Relaxed structures: amorphous SiO2/HfO2 with an oxide layer of 50% Ac and 50% Y

Each slab has the added oxide between SiO2 below and HfO2 above. Learned potentials melted, quenched and relaxed it. DFT then relaxed only its middle, for up to 12 steps.

A slab (Ac4Hf24O108Si24Y4), relaxed in r2SCAN:
164
Lattice="10.5 0 0 0 10.5 0 0 0 29" pbc="T T F"
O 4.412 6.795 5.051
O 7.144 5.593 5.153
O 6.762 8.245 5.191
O 9.366 8.758 5.2
O 7.743 0.365 5.385
O 1.712 7.989 5.382
O 9.973 4.476 5.634
O 1.966 5.513 5.587
Si 6.051 6.814 5.566
Si 2.872 6.86 5.772
Si 7.913 9.271 5.78
O 7.751 3.126 5.93
Si 8.308 4.665 5.956
Si 0.274 8.526 6.019
O 5.55 1.588 6.061
Si 7.18 1.645 6.26
Si 0.908 4.649 6.493
O 0.64 10.018 6.511
O 3.124 0.401 6.612
O 1.903 3.441 7.016
Si 4.538 0.977 7.179
O 5.881 6.712 7.178
O 10.245 7.582 7.219
O 3.268 7.054 7.35
O 8.402 5.485 7.354
O 7.734 9.245 7.429
Si 1.796 0.036 7.482
O 4.245 4.676 7.554
O 7.498 1.3 7.838
O 0.429 5.288 7.926
Si 4.544 6.226 7.936
Si 3.195 3.532 8.028
Si 9.655 6.299 8.004
O 5.365 10.351 8.029
O 4.045 2.17 8.137
O 1.057 1.199 8.376
Si 6.973 10.341 8.387
O 2.264 9.379 8.527
O 2.825 4.033 9.502
O 9.21 6.687 9.485
O 4.565 6.321 9.552
O 6.217 4.268 9.681
O 7.317 9.799 9.849
Si 0.893 1.348 9.991
Y 7.783 2.999 10.124
Si 2.604 9.38 10.112
O 9.908 0.877 10.418
Si 5.664 5.541 10.485
O 0.893 2.875 10.555
O 4.104 9.55 10.55
O 2.023 0.397 10.687
O 6.777 6.703 10.691
O 1.763 8.13 10.689
Si 1.956 4.077 10.845
O 6.396 1.402 10.878
Si 8.362 6.398 10.852
O 1.289 5.513 11.148
O 8.466 4.846 11.278
Si 7.012 10.454 11.31
Si 1.783 6.958 11.81
Y 4.258 0.6 12.027
Si 9.524 1.069 12.042
O 8.712 2.46 12.016
O 5.24 4.964 11.993
O 8.854 7.454 11.966
O 2.921 3.596 12.067
O 8.397 10.4 12.175
O 3.2 6.742 12.476
O 6.046 9.857 12.451
Si 4.269 3.994 12.913
O 0.746 7.427 12.978
O 0.192 1.037 13.096
O 4.998 2.564 13.249
Si 9.672 7.598 13.36
O 3.62 9.749 13.613
Ac 7.979 3.922 13.766
O 9.307 6.236 14.238
O 9.282 8.872 14.227
O 4.036 4.595 14.403
Y 7.287 9.879 14.41
O 8.081 1.451 14.645
Ac 3.89 7.158 14.611
Si 3.764 10.352 15.094
O 10.074 3.804 15.27
O 5.307 0.382 15.38
O 2.877 1.203 15.375
Ac 10.199 1.272 15.387
O 6.434 7.835 15.394
Y 4.808 2.635 15.616
O 6.673 3.944 15.834
Hf 10.328 5.638 15.841
O 1.583 6.743 15.846
O 3.261 9.175 16.116
O 8.18 9.695 16.706
O 8.747 6.018 17.085
Hf 7.291 7.718 17.112
O 8.548 2.242 17.625
O 3.512 2.812 17.6
O 0.537 9.078 17.647
Ac 2.204 0.438 17.724
O 6.007 2.22 17.696
Hf 7.253 3.989 17.727
O 0.785 2.518 17.791
O 6.237 5.926 17.844
Hf 1.837 7.463 17.773
O 0.657 5.603 17.873
O 6.108 9.219 17.948
Hf 7.282 0.536 17.952
O 3.248 5.907 18.1
Hf 2.137 4.106 18.407
O 3.172 8.601 18.708
O 8.67 7.712 19.086
Hf 9.911 2.323 19.242
O 8.776 4.192 19.203
O 8.758 0.383 19.28
Hf 4.716 2.358 19.332
Hf 4.876 5.736 19.329
Hf 9.712 5.957 19.279
O 3.699 0.646 19.444
Hf 9.976 9.275 19.351
Hf 4.819 9.361 19.439
O 6.087 4.031 19.64
O 0.75 7.461 19.726
O 0.698 0.541 19.781
O 6.146 0.611 19.788
O 3.533 4.021 19.826
O 0.753 3.973 19.876
O 5.642 7.511 19.919
O 4.837 2.291 21.477
O 10.091 2.289 21.452
O 4.836 5.79 21.475
O 10.089 5.788 21.452
O 4.835 9.29 21.476
O 10.089 9.289 21.452
O 2.119 2.283 21.662
O 7.364 2.292 21.66
O 2.117 5.785 21.659
O 7.363 5.79 21.661
O 2.118 9.285 21.662
O 7.361 9.29 21.663
Hf 1.004 0.534 21.94
Hf 1.004 4.034 21.938
Hf 1.003 7.535 21.938
Hf 6.248 0.541 21.957
Hf 6.248 4.04 21.958
Hf 6.248 7.539 21.958
Hf 8.841 2.289 23.04
Hf 8.841 5.788 23.04
Hf 8.84 9.289 23.04
Hf 3.584 2.283 23.059
Hf 3.583 5.784 23.057
Hf 3.584 9.284 23.059
O 4.879 0.538 23.432
O 10.131 0.539 23.408
O 4.879 4.038 23.434
O 10.134 4.036 23.408
O 4.879 7.535 23.433
O 10.133 7.539 23.407
O 2.435 0.534 23.48
O 7.692 0.542 23.475
O 2.436 4.034 23.475
O 7.694 4.041 23.476
O 2.436 7.534 23.476
O 7.694 7.539 23.474

A slab (Ac4Hf24O108Si24Y4), relaxed in r2SCAN:
164
Lattice="10.5 0 0 0 10.5 0 0 0 29" pbc="T T F"
O 4.008 6.889 5.067
O 0.987 2.714 5.205
O 1.86 5.415 5.193
O 1.375 8.033 5.251
O 0.278 0.039 5.397
O 5.607 4.732 5.437
O 6.736 7.254 5.452
O 9.162 8.438 5.605
Si 2.464 6.873 5.664
O 5.872 1.86 5.788
Si 0.933 4.253 5.827
Si 5.41 6.345 5.761
O 9.908 4.815 5.932
Si 0.179 8.973 5.904
Si 1.073 1.298 6.057
O 6.916 9.828 6.051
Si 7.649 8.38 6.243
O 2.594 0.757 6.278
Si 6.163 3.413 6.255
O 7.766 3.491 6.273
Si 6.219 0.589 6.785
Si 8.824 4.387 7.073
O 2.664 7.051 7.284
O 1.383 4.031 7.356
O 5.21 6.527 7.36
O 4.829 0.07 7.481
O 0.377 8.959 7.502
O 0.527 1.597 7.587
Si 3.307 0.58 7.733
O 5.564 3.476 7.755
O 8.032 5.595 7.753
O 7.292 1.156 7.897
O 7.77 8.082 7.853
Si 3.836 6.4 8.211
Si 0.557 3.048 8.335
O 9.531 3.603 8.313
O 3.46 4.846 8.333
O 3.392 2.081 8.355
Si 4.21 3.451 8.619
Si 8.069 6.816 8.743
O 2.446 10.055 8.695
Si 1.033 9.328 8.902
O 9.545 6.852 9.398
O 1.465 7.963 9.647
O 4.263 6.936 9.704
O 1.125 3.073 9.858
O 6.972 6.623 9.913
O 10.416 9.931 9.999
O 4.522 3.374 10.253
Si 0.353 7.019 10.295
O 1.208 5.695 10.524
Si 5.56 6.741 10.644
O 7.152 3.479 10.796
Si 0.835 4.207 10.978
O 7.998 9.244 11.173
Si 5.651 3.788 11.338
O 9.74 4.336 11.281
Si 9.62 9.294 11.259
O 5.444 5.415 11.631
O 10.269 7.812 11.633
Si 8.49 3.381 11.695
O 5.657 7.938 11.74
O 9.188 1.891 11.789
O 1.684 3.928 12.306
Si 6.863 8.913 12.303
O 5.275 3.033 12.723
O 9.918 10.057 12.695
Y 3.131 2.371 12.818
O 6.028 10.225 12.795
Si 9.915 1.152 13.048
O 8.115 3.885 13.168
O 0.914 1.615 13.407
O 7.531 8.098 13.536
O 3.514 0.403 13.774
Si 5.02 10.35 14.104
O 8.972 1.509 14.34
Ac 0.076 4 14.392
Ac 5.545 6.592 14.408
Y 6.877 2.776 14.658
Ac 9.653 8.382 14.839
O 2.824 3.026 14.904
O 4.966 8.934 14.909
O 5.687 0.929 15.106
O 5.522 4.239 15.482
O 3.417 6.003 15.462
O 10.276 6.099 15.624
O 0.358 10.261 15.642
Y 2.085 0.97 15.667
O 8.498 4.01 15.689
Hf 3.673 4.303 16.207
O 8.313 9.774 16.155
Hf 9.317 0.982 16.339
O 0.471 2.437 16.279
O 6.985 6.659 16.557
Hf 8.7 5.553 16.8
O 7.465 1.8 17.04
Ac 6.135 9.805 17.113
O 2.239 4.352 17.803
O 9.53 7.407 17.829
O 2.338 1.247 17.906
O 5.007 1.269 18.092
O 4.84 4.451 18.09
O 10.058 4.514 18.115
O 4.92 7.804 18.126
O 9.996 1.147 18.24
Y 1.036 6.433 18.18
O 7.444 4.578 18.278
Hf 0.909 2.724 18.367
Hf 6.299 2.796 18.393
O 2.104 8.283 18.434
Hf 6.039 6.203 18.456
O 7.717 9.734 19.186
Hf 3.63 1.173 19.554
Hf 3.55 7.929 19.632
Hf 8.941 8.053 19.644
Hf 3.439 4.476 19.728
O 7.497 6.663 19.686
Hf 8.82 0.788 19.777
O 7.64 2.527 19.806
Hf 8.89 4.46 19.781
O 2.308 2.786 19.92
O 2.383 6.131 19.857
O 4.899 2.782 20.137
O 4.301 9.811 20.064
O 10.158 2.858 20.15
O 4.873 6.125 20.167
O 10.069 6.229 20.173
O 10.078 9.719 20.251
O 3.663 0.993 21.844
O 8.914 0.997 21.833
O 3.663 4.492 21.844
O 8.917 4.498 21.83
O 3.66 8 21.845
O 8.914 8.007 21.83
O 0.945 0.998 22.035
O 6.191 0.995 22.038
O 0.946 4.495 22.032
O 6.191 4.498 22.03
O 0.943 7.999 22.037
O 6.189 7.998 22.031
Hf 5.078 2.745 22.324
Hf 10.331 2.745 22.315
Hf 5.077 6.247 22.325
Hf 10.333 6.247 22.313
Hf 5.075 9.746 22.327
Hf 10.329 9.749 22.317
Hf 2.415 0.994 23.43
Hf 7.669 0.995 23.42
Hf 2.414 4.492 23.428
Hf 7.668 4.498 23.415
Hf 2.413 7.996 23.431
Hf 7.666 7.998 23.416
O 3.711 2.742 23.8
O 6.522 2.75 23.846
O 8.962 2.748 23.786
O 1.27 6.244 23.846
O 3.712 6.245 23.8
O 6.523 6.248 23.844
O 8.964 6.25 23.783
O 3.711 9.745 23.805
O 6.521 9.744 23.849
O 8.963 9.749 23.793
O 1.267 2.747 23.851
O 1.267 9.747 23.851

A slab (Ac4Hf24O108Si24Y4), relaxed in r2SCAN:
164
Lattice="10.5 0 0 0 10.5 0 0 0 30" pbc="T T F"
O 7.545 0.778 5.444
O 10.329 0.141 5.56
O 1.851 8.677 5.671
O 4.796 1.503 5.787
O 2.276 0.732 5.937
O 2.401 5.958 5.889
O 6.737 3.185 5.955
Si 8.825 0.057 6.172
Si 6.364 1.635 6.2
O 4.416 7.71 6.173
O 8.548 8.969 6.167
Si 2.773 7.508 6.325
Si 1.202 10.078 6.265
O 2.776 3.269 6.447
O 6.147 5.694 6.367
Si 3.366 1.736 6.554
O 0.393 4.509 6.903
Si 2.027 4.667 6.857
Si 6.69 4.343 7.068
O 9.346 6.672 7.108
Si 5.548 6.995 7.129
Si 8.456 7.984 7.433
O 8.212 4.478 7.611
O 6.854 7.806 7.641
O 8.913 0.657 7.704
Si 9.656 5.201 7.719
O 6.475 1.238 7.783
O 2.497 7.604 7.924
O 0.888 9.844 7.855
O 3.584 1.217 8.07
O 5.593 3.934 8.21
O 2.55 5.073 8.345
O 4.798 6.534 8.489
O 9.142 8.653 8.737
Si 7.773 1.135 8.766
Si 3.217 6.475 8.835
Si 0.05 9.358 9.158
O 10.115 5.268 9.266
O 7.569 2.582 9.471
Si 3.503 1.5 9.638
O 2.476 2.73 9.692
Si 6.045 3.2 9.66
O 7.547 0.02 9.879
O 0.041 0.206 10.144
O 4.978 2.055 10.087
O 1.061 8.607 10.217
O 2.832 0.206 10.37
O 3.199 6.979 10.369
O 6.111 4.365 10.8
Ac 6.004 7.592 10.838
Si 10.046 4.729 10.853
Si 1.421 10.114 10.936
O 0.516 3.475 11.077
Si 2.113 3.305 11.151
O 8.604 4.157 11.202
O 2.764 4.771 11.29
O 5.481 9.769 11.325
Si 6.947 10.408 11.415
Si 3.074 6.213 11.817
Si 7.284 4.745 11.938
O 10.402 5.8 12.028
O 7.355 6.312 12.095
O 7.904 9.298 12.098
O 7.057 1.292 12.184
O 2.748 2.395 12.259
O 4.467 6.565 12.522
O 1.264 10.154 12.516
O 2.026 6.644 13.005
O 7.157 3.961 13.325
Y 9.668 9.583 13.327
Si 0.448 6.278 13.508
Hf 7.86 2.156 13.674
O 9.671 1.403 13.879
O 10.243 7.614 13.984
Ac 2.222 1.363 14.242
Y 3.684 6.828 14.645
O 3.708 9.263 14.711
O 0.523 5.281 14.799
O 3.156 4.58 15.15
O 7.155 1.375 15.291
O 8.788 9.635 15.261
O 4.392 2.086 15.717
O 1.248 10.12 15.719
O 0.855 2.527 15.901
O 2.155 7.663 15.992
Si 2.603 9.269 15.96
Ac 6.175 9.303 15.961
Si 4.144 3.651 16.064
Y 9.622 1.035 16.209
O 5.669 4.192 16.227
Hf 1.334 4.331 16.476
O 4.67 7.027 16.5
O 7.407 7.409 16.491
Ac 9.767 7.962 16.775
Hf 6.41 2.271 17.025
O 8.359 2.774 17.119
O 3.563 9.514 17.288
O 3.229 3.678 17.457
Y 6.315 5.892 17.597
O 6.093 0.443 17.832
O 1.64 5.899 17.845
O 9.15 10.178 17.821
Hf 3.125 7.381 17.949
O 1.365 8.571 18.219
O 0.318 3.886 18.307
O 6.065 3.444 18.683
O 8.235 5.434 18.651
O 4.396 5.723 18.827
Hf 8.95 3.513 19
O 4.835 8.232 19.079
O 3.928 1.66 19.347
Hf 4.142 3.551 19.323
O 7.975 8.191 19.264
Hf 4.646 10.316 19.371
Hf 8.27 10.277 19.6
O 8.53 1.747 19.662
Hf 1.097 5.365 19.777
O 10.422 7.033 20.028
O 2.557 7.038 20.08
Hf 1.171 8.756 20.121
Hf 8.38 6.637 20.298
O 2.771 4.434 20.534
Hf 4.64 6.908 20.513
O 2.94 9.744 20.505
O 6.306 10.143 20.487
O 9.8 4.634 20.579
O 6.406 6.003 20.612
O 9.975 9.797 20.567
O 1.141 3.132 22.218
O 4.642 3.132 22.216
O 8.144 3.134 22.214
O 1.134 8.383 22.211
O 4.643 8.382 22.211
O 8.153 8.384 22.211
O 1.141 0.411 22.405
O 4.642 0.407 22.407
O 8.144 0.41 22.402
O 1.139 5.658 22.407
O 4.64 5.657 22.408
O 8.141 5.66 22.403
Hf 2.888 4.543 22.701
Hf 6.392 4.544 22.698
Hf 9.889 4.541 22.699
Hf 2.889 9.796 22.694
Hf 6.394 9.795 22.693
Hf 9.892 9.791 22.696
Hf 1.141 1.877 23.8
Hf 4.642 1.879 23.798
Hf 8.144 1.877 23.796
Hf 1.138 7.13 23.795
Hf 4.641 7.129 23.794
Hf 8.143 7.129 23.794
O 2.891 0.731 24.222
O 6.393 0.73 24.221
O 9.892 0.726 24.224
O 2.892 3.172 24.174
O 6.393 3.171 24.169
O 9.887 3.169 24.172
O 2.89 5.983 24.223
O 6.392 5.982 24.221
O 9.889 5.978 24.223
O 2.888 8.423 24.162
O 6.394 8.422 24.163
O 9.892 8.421 24.174

A slab (Ac4Hf24O108Si24Y4), relaxed in r2SCAN:
164
Lattice="10.5 0 0 0 10.5 0 0 0 29" pbc="T T F"
O 3.939 5.173 5.282
O 6.318 6.711 5.26
O 8.316 8.392 5.438
O 1.421 1.264 5.513
O 9.181 1.003 5.58
O 1.202 4.577 5.578
O 3.978 0.631 5.714
O 5.67 9.144 5.746
O 0.269 9.429 5.714
O 8.992 4.563 5.776
O 10.44 6.802 5.786
O 6.534 1.057 5.938
Si 5.37 5.598 5.951
Si 6.825 8.054 6.021
Si 0.126 0.5 6.097
O 6.305 4.277 6.108
Si 9.786 8.22 6.144
Si 2.709 4.539 6.17
Si 10.389 5.257 6.259
Si 5.329 0.082 6.389
Si 2.78 1.459 6.383
O 3.137 3.019 6.467
Si 7.97 1.132 6.661
Si 7.769 4.099 6.766
O 8.038 2.604 7.296
O 4.993 6.322 7.352
O 2.613 5.385 7.554
O 7.034 8.044 7.65
O 0.086 0.824 7.709
O 9.595 8.329 7.76
O 8.042 10.459 7.773
O 2.591 0.856 7.884
O 10.423 5.112 7.893
O 5.168 0.045 8.012
O 7.86 4.992 8.116
Si 8.206 8.943 8.338
Si 3.793 6.082 8.395
Si 1.27 0.757 8.81
Si 9.235 4.966 8.985
O 3.508 7.475 9.178
Si 5.219 0.314 9.585
O 0.962 2.108 9.665
O 9.215 3.532 9.702
O 4.056 5.059 9.679
O 4.333 1.653 9.845
O 8.225 8.665 9.927
O 1.224 10.062 9.868
O 9.327 6.196 10.007
O 6.689 0.521 10.215
O 4.548 9.569 10.306
O 9.283 0.94 10.527
Si 10.093 2.383 10.498
O 6.829 6.476 10.606
Si 3.794 8.198 10.616
Si 8.225 7.211 10.74
Ac 6.36 4.214 10.806
O 2.775 3.333 11.128
Si 3.128 4.893 11.107
Si 7.84 0.873 11.308
Si 3.597 1.973 11.274
O 1.93 5.874 11.279
O 2.421 8.572 11.401
Si 1.65 10.012 11.459
O 2.658 0.755 11.741
O 7.69 2.426 11.708
O 4.627 7.486 11.778
O 10.339 2.965 11.955
O 4.883 2.233 12.209
O 8.781 7.407 12.25
O 4.319 5.076 12.285
O 7.76 0.056 12.729
O 0.682 9.807 12.7
O 7.562 4.751 12.799
Ac 0.749 7.18 12.976
Si 4.428 6.545 13.091
Hf 8.869 3.3 13.266
O 3.061 6.808 13.916
Y 7.731 6.476 14.02
O 10.099 4.648 14.078
Si 7.971 0.803 14.21
O 9.464 1.506 14.206
Hf 4.744 2.287 14.19
O 5.591 6.809 14.169
O 7.068 2.157 14.313
O 2.837 2.264 14.311
O 4.893 0.417 14.934
Ac 1.269 0.751 15.013
O 5.075 4.069 14.962
O 9.637 7.08 15.115
O 1.627 8.702 15.54
O 7.886 10.331 15.498
O 7.867 4.883 15.825
Hf 9.98 4.953 16.038
Y 3.433 7.2 16.053
Hf 6.108 4.177 16.549
O 1.385 6.039 16.481
Hf 0.258 7.804 16.625
Hf 4.872 0.297 16.823
O 10.392 0.865 17.213
O 3.075 1.045 17.23
O 5.563 2.33 17.217
O 10.434 3.507 17.194
O 4.503 8.83 17.167
O 4.761 5.59 17.306
Hf 8.485 0.176 17.391
O 9.574 6.115 17.712
O 9.44 8.934 17.731
O 6.557 10.45 18.145
O 8.256 2.032 18.202
O 1.36 7.955 18.405
O 6.831 4.375 18.727
Hf 10.238 2.213 18.796
Hf 2.869 1.597 19.116
O 1.596 3.11 19.13
Ac 1.334 5.497 19.124
Hf 8.397 5.771 19.231
O 6.739 6.949 19.223
Y 5.472 8.797 19.2
Y 6.38 2.116 19.284
Hf 5.184 5.519 19.288
Hf 0.184 9.237 19.401
O 1.454 0.346 19.473
O 4.46 0.462 19.75
O 9.342 0.286 19.762
O 4.289 3.731 19.787
O 9.467 4.038 19.799
O 4.066 7.13 19.805
O 9.58 7.31 19.934
O 0.297 2.048 21.464
O 5.548 2.049 21.466
O 0.298 5.557 21.462
O 5.548 5.554 21.466
O 0.3 9.055 21.463
O 5.549 9.055 21.466
O 3.021 2.058 21.66
O 8.27 2.059 21.66
O 3.021 5.557 21.661
O 8.269 5.558 21.658
O 3.021 9.057 21.659
O 8.272 9.056 21.659
Hf 4.136 0.307 21.949
Hf 9.386 0.308 21.947
Hf 9.384 3.809 21.949
Hf 4.136 7.309 21.949
Hf 9.386 7.308 21.947
Hf 4.135 3.808 21.952
Hf 1.55 2.055 23.048
Hf 1.549 5.557 23.048
Hf 1.55 9.056 23.048
Hf 6.802 9.056 23.049
Hf 6.801 2.055 23.05
Hf 6.801 5.557 23.05
O 0.257 0.307 23.42
O 5.508 0.308 23.422
O 0.258 3.809 23.418
O 5.507 3.807 23.424
O 0.257 7.309 23.42
O 5.507 7.311 23.422
O 2.698 0.307 23.473
O 7.949 0.306 23.472
O 2.698 3.807 23.476
O 7.949 3.808 23.476
O 2.698 7.306 23.474
O 7.949 7.305 23.474

A slab (Ac4Hf24O108Si24Y4), relaxed in r2SCAN:
164
Lattice="10.5 0 0 0 10.5 0 0 0 30" pbc="T T F"
O 1.486 5.811 5.356
O 1.448 0.438 5.649
O 2.027 2.975 5.612
O 0.643 8.482 5.712
O 9.312 0.175 6.03
O 3.98 1.221 6.027
O 10.128 4.132 6.109
Si 1.259 4.335 6.069
O 6.756 0.891 6.193
Si 2.407 1.551 6.346
Si 1.515 7.2 6.265
O 5.111 9.277 6.273
Si 0.287 9.986 6.272
O 3.102 7.544 6.479
Si 5.26 0.381 6.598
Si 8.188 0.898 7.005
Si 4.492 8.036 7.157
O 8.543 2.497 7.331
O 7.865 5.227 7.285
Si 9.067 4.085 7.364
O 5.612 6.841 7.352
O 1.867 4.511 7.572
O 0.76 6.857 7.671
O 0.387 9.993 7.895
O 2.063 1.444 7.976
O 5.217 0.581 8.198
Si 6.961 6.324 8.151
O 8.077 10.421 8.35
Si 0.943 5.465 8.492
O 10.018 4.666 8.615
O 7.754 7.709 8.584
O 4.125 8.691 8.613
Si 0.948 0.635 8.896
Si 7.738 9.145 9.289
Si 4.861 9.972 9.307
O 6.697 5.51 9.53
O 10.284 1.546 9.611
O 6.267 9.383 9.911
O 1.426 5.85 9.966
O 1.798 10.259 9.956
O 8.149 3.292 10.141
O 8.901 8.959 10.384
O 4.272 0.283 10.541
Si 9.24 2.235 10.711
Si 7.032 4.41 10.71
O 5.606 3.603 10.877
O 3.605 5.336 11.181
Si 2.293 6.266 11.243
O 2.523 7.921 11.261
Si 1.893 9.439 11.325
O 8.345 1.078 11.503
O 3.35 2.586 11.585
Si 4.309 3.957 11.759
Si 9.51 8.573 11.806
Si 3.844 1.067 11.867
O 10.172 2.904 11.863
O 0.414 9.361 11.91
O 7.423 5.012 12.118
O 9.725 7.014 12.122
O 2.691 10.458 12.384
O 1.54 5.856 12.645
O 8.581 9.288 12.933
Si 8.463 0.409 12.962
O 4.987 1.153 12.985
O 4.562 4.243 13.316
Si 0.209 6.576 13.38
Si 10.132 2.66 13.477
O 9.833 0.978 13.674
O 7.284 0.566 14.084
O 1.004 3.112 14.154
O 0.705 7.898 14.152
O 8.87 3.223 14.284
Si 5.741 1.009 14.429
Ac 7.07 4.782 14.489
O 10.036 5.659 14.515
Y 2.847 4.726 14.592
O 3.291 6.99 14.867
Ac 2.446 9.4 14.895
O 5.89 2.383 15.279
O 4.946 10.414 15.267
O 2.922 2.919 15.879
Y 9.034 10.405 15.991
O 4.873 4.899 16.138
O 0.49 9.604 16.143
Ac 10.47 3.607 16.471
Ac 10.424 7.225 16.525
Hf 4.153 6.77 16.628
O 5.734 7.777 16.602
Hf 4.561 2.97 16.781
O 8.511 8.499 16.844
O 9.239 1.765 16.878
O 8.288 5.038 16.862
O 2.115 5.448 16.913
O 3.183 8.711 17.223
Y 5.252 9.755 17.379
O 7.175 0.005 17.861
O 4.19 1.236 17.865
O 1.467 3.345 18.74
O 3.983 3.783 18.66
Y 8.203 1.675 18.765
O 9.398 3.628 18.808
O 3.856 6.766 18.767
O 8.972 6.878 18.826
O 1.179 7.037 18.772
Hf 8.072 8.803 18.809
Hf 7.972 5.031 18.855
Hf 2.408 5.22 18.948
O 9.523 10.293 18.878
O 6.66 3.235 19.034
O 1.903 10.489 19.075
Hf 2.759 1.81 19.238
Hf 2.464 8.566 19.198
O 6.215 8.435 19.392
O 6.336 5.529 20.023
Hf 5.179 3.739 20.342
Hf 0.062 3.453 20.449
Hf 10.303 6.964 20.413
Hf 5.118 7.103 20.372
Hf 0.193 0.022 20.457
O 1.093 5.237 20.5
O 1.242 1.783 20.714
O 4.023 2.041 20.722
O 3.729 8.575 20.736
O 1.015 8.671 20.656
O 9.169 1.76 20.797
O 9.05 5.202 20.814
O 3.833 5.251 20.806
O 8.953 8.623 20.788
O 5.011 0.004 22.487
O 10.258 0.013 22.475
O 5.015 3.506 22.484
O 10.26 3.511 22.478
O 5.015 6.998 22.49
O 10.262 7.008 22.479
O 7.73 0.014 22.679
O 2.485 3.498 22.673
O 7.733 3.516 22.683
O 2.488 6.997 22.678
O 7.733 7.01 22.682
O 2.484 10.499 22.671
Hf 3.601 1.75 22.964
Hf 8.846 1.763 22.963
Hf 3.603 5.247 22.968
Hf 8.848 5.262 22.968
Hf 3.601 8.75 22.969
Hf 8.845 8.763 22.962
Hf 1.011 0.001 24.059
Hf 6.262 0.009 24.072
Hf 1.012 3.499 24.062
Hf 6.262 3.509 24.074
Hf 1.013 6.999 24.063
Hf 6.264 7.006 24.077
O 4.968 1.758 24.441
O 10.218 1.759 24.435
O 4.965 5.25 24.449
O 10.216 5.257 24.441
O 4.965 8.756 24.448
O 10.215 8.762 24.433
O 2.16 1.748 24.485
O 7.411 1.76 24.494
O 2.157 5.246 24.486
O 7.41 5.262 24.5
O 2.156 8.749 24.486
O 7.408 8.76 24.491

A slab (Ac4Hf24O108Si24Y4), relaxed in r2SCAN:
164
Lattice="10.5 0 0 0 10.5 0 0 0 30" pbc="T T F"
O 3.78 10.468 5.396
O 1.109 0.936 5.475
O 9.047 0.356 5.686
O 6.567 9.819 5.655
O 8.426 7.992 5.813
Si 2.573 0.771 6.156
Si 8.095 9.594 6.187
Si 10.237 1.318 6.31
O 10.096 2.97 6.32
O 6.473 6.124 6.312
Si 5.128 10.182 6.32
O 3.135 2.263 6.494
O 8.878 5.301 6.559
Si 7.968 6.648 6.669
O 5.051 3.951 6.84
O 5.435 1.147 7.002
O 4.681 8.892 7.205
Si 4.541 2.48 7.29
Si 9.962 4.317 7.282
Si 5.628 5.337 7.463
O 0.673 5.413 7.562
O 2.347 10.496 7.591
O 8.275 9.634 7.8
O 10.433 0.871 7.865
O 2.32 7.533 7.98
O 4.578 6.407 8.07
O 7.896 7.128 8.238
Si 3.906 7.888 8.219
O 10.276 7.886 8.443
Si 0.96 6.769 8.456
Si 1.273 0.52 8.696
O 9.624 3.639 8.729
O 6.603 4.826 8.661
Si 8.754 8.41 8.752
O 4.354 2.448 8.897
O 1.512 1.811 9.61
O 3.863 8.578 9.68
O 1.341 9.774 9.724
O 1.292 6.272 9.977
Si 9.182 3.417 10.254
Si 6.638 4.958 10.281
O 8.63 8.766 10.289
O 8.202 2.119 10.375
Si 4.506 2.712 10.499
Si 2.68 9.327 10.557
O 5.389 4.047 10.741
O 8.205 4.666 10.748
O 5.55 1.637 11.127
Si 1.472 2.433 11.095
O 0.103 3.386 11.081
O 6.231 6.29 11.111
O 3.018 3.018 11.2
O 3.312 0.015 11.377
Si 1.989 6.616 11.408
Si 7.131 1.657 11.572
O 3.545 6.137 11.599
O 2.087 8.223 11.616
Si 8.55 9.52 11.707
O 7.339 0.047 11.758
O 9.962 10.16 12.094
Si 5.04 6.259 12.272
O 1.182 1.596 12.461
O 1.094 5.926 12.542
O 8.173 8.321 12.766
O 7.534 2.478 12.862
O 5.367 7.786 12.889
Si 0.311 0.449 13.263
Y 9.509 6.241 13.316
O 5.04 5.206 13.473
Ac 3.749 10.111 13.645
Si 6.803 8.022 13.704
O 4.055 2.001 13.917
O 1.335 9.947 13.994
Ac 2.673 4.641 14.242
O 9.804 0.955 14.422
O 7.361 6.671 14.361
O 9.566 4.483 14.488
O 6.434 9.311 14.59
Y 8.397 2.614 14.813
O 0.058 6.904 15.023
Si 4.815 2.143 15.335
O 6.324 2.688 15.458
O 3.595 6.234 15.634
O 4.71 0.587 15.95
Ac 5.865 5.421 16.028
O 3.984 3.379 16.073
Ac 10.437 9.197 16.083
Hf 10.014 5.37 16.334
O 1.365 4.562 16.559
Hf 6.154 9.644 16.635
O 8.493 3.966 16.806
O 8.859 7.012 16.934
O 2.238 9.177 16.89
O 5.485 7.835 17.01
O 1.929 1.615 17.114
O 8.005 10.273 17.056
Y 3.31 7.197 17.612
Hf 2.655 3.292 17.684
Hf 3.135 0.155 18.07
O 4.416 5.254 18.272
O 5.242 10.269 18.296
O 9.93 5.302 18.524
O 3.996 2.037 18.596
O 9.959 8.922 18.589
O 9.376 1.839 18.71
Hf 8.476 3.743 18.813
Hf 8.7 7.182 18.886
Hf 8.464 10.42 19.08
O 7.378 5.643 19.223
O 3.392 8.857 19.207
O 6.633 3.258 19.258
O 1.789 6.691 19.29
O 7.316 8.583 19.307
O 1.701 0.423 19.53
O 1.569 3.531 19.477
Hf 5.495 5.234 19.932
Hf 5.36 9.046 20.016
O 6.927 0.502 20.123
Hf 0.412 1.845 20.093
Hf 5.391 1.858 20.062
Hf 0.686 5.317 20.113
Y 1.16 8.786 20.064
O 4.869 7.089 20.518
O 9.817 0.148 20.632
O 9.697 3.664 20.577
O 9.908 7.014 20.57
O 4.369 0.183 20.708
O 4.508 3.646 20.687
O 0.487 1.884 22.239
O 5.74 1.884 22.245
O 0.49 5.38 22.237
O 5.739 5.385 22.246
O 0.489 8.881 22.239
O 5.742 8.881 22.244
O 3.214 1.887 22.441
O 8.46 1.885 22.433
O 3.212 5.387 22.44
O 8.462 5.388 22.432
O 3.212 8.888 22.441
O 8.464 8.885 22.433
Hf 4.328 0.137 22.732
Hf 9.577 0.137 22.721
Hf 4.328 3.638 22.73
Hf 9.576 3.636 22.719
Hf 4.326 7.139 22.731
Hf 9.578 7.136 22.72
Hf 1.741 1.885 23.825
Hf 6.994 1.883 23.827
Hf 1.74 5.384 23.826
Hf 6.995 5.386 23.827
Hf 1.739 8.885 23.827
Hf 6.996 8.882 23.827
O 0.448 0.135 24.194
O 5.702 0.135 24.202
O 8.143 0.134 24.248
O 0.447 3.636 24.193
O 5.7 3.638 24.202
O 8.141 3.636 24.245
O 0.446 7.136 24.194
O 5.7 7.14 24.201
O 8.143 7.134 24.25
O 2.888 0.136 24.256
O 2.888 3.636 24.253
O 2.886 7.136 24.254
